Relaxed crystal structures

Ca3Fe2Zr2SiO12 (I41/acd), relaxed in r2SCAN:
{"group": "I4_1/acd", "origin": 2, "cell": {"a": 12.687, "c": 12.464}, "sites": [["Ca", "8b", 0, 0.25, 0.125], ["Ca", "16e", 0.1244, 0, 0.25], ["Fe", "16e", 0.3743, 0, 0.25], ["Zr", "16c", 0, 0, 0], ["Si", "8a", 0, 0.25, 0.375], ["O", "32g", 0.0282, 0.0586, 0.6531], ["O", "32g", 0.0436, 0.1573, 0.9554], ["O", "32g", 0.1521, 0.0263, 0.4473]]}

FeZrSbO6 (P312), relaxed in r2SCAN:
{"group": "P312", "cell": {"a": 5.113, "c": 4.594}, "sites": [["Fe", "1a", 0, 0, 0], ["Zr", "1d", "1/3", "2/3", 0.5], ["Sb", "1e", "2/3", "1/3", 0], ["O", "6l", 0.3391, 0.0109, 0.2355]]}

FeZrSbO6 (P21/c), relaxed in r2SCAN:
{"group": "P2_1/c", "cell": {"a": 5.125, "b": 14.297, "c": 5.548, "beta": 89.43}, "sites": [["Zr", "4e", 0.2348, 0.0008, 0.1973], ["Fe", "4e", 0.7796, 0.1702, 0.3175], ["Sb", "4e", 0.2923, 0.1686, 0.6589], ["O", "4e", 0.4675, 0.0915, 0.4031], ["O", "4e", 0.9807, 0.0923, 0.59], ["O", "4e", 0.9227, 0.0784, 0.0981], ["O", "4e", 0.4266, 0.079, 0.8949], ["O", "4e", 0.6166, 0.2596, 0.1139], ["O", "4e", 0.1227, 0.2557, 0.8861]]}

Gd2ZrO5 (P21/c), relaxed in r2SCAN:
{"group": "P2_1/c", "cell": {"a": 7.499, "b": 5.45, "c": 11.292, "beta": 106.19}, "sites": [["Gd", "4e", 0.1491, 0.0632, 0.3162], ["Gd", "4e", 0.3425, 0.0013, 0.634], ["Zr", "2a", 0, 0, 0], ["Zr", "2b", 0.5, 0, 0], ["O", "4e", 0.0388, 0.2228, 0.6373], ["O", "4e", 0.1215, 0.7206, 0.6512], ["O", "4e", 0.2483, 0.1707, 0.992], ["O", "4e", 0.3793, 0.6731, 0.9301], ["O", "4e", 0.4486, 0.1776, 0.8194]]}
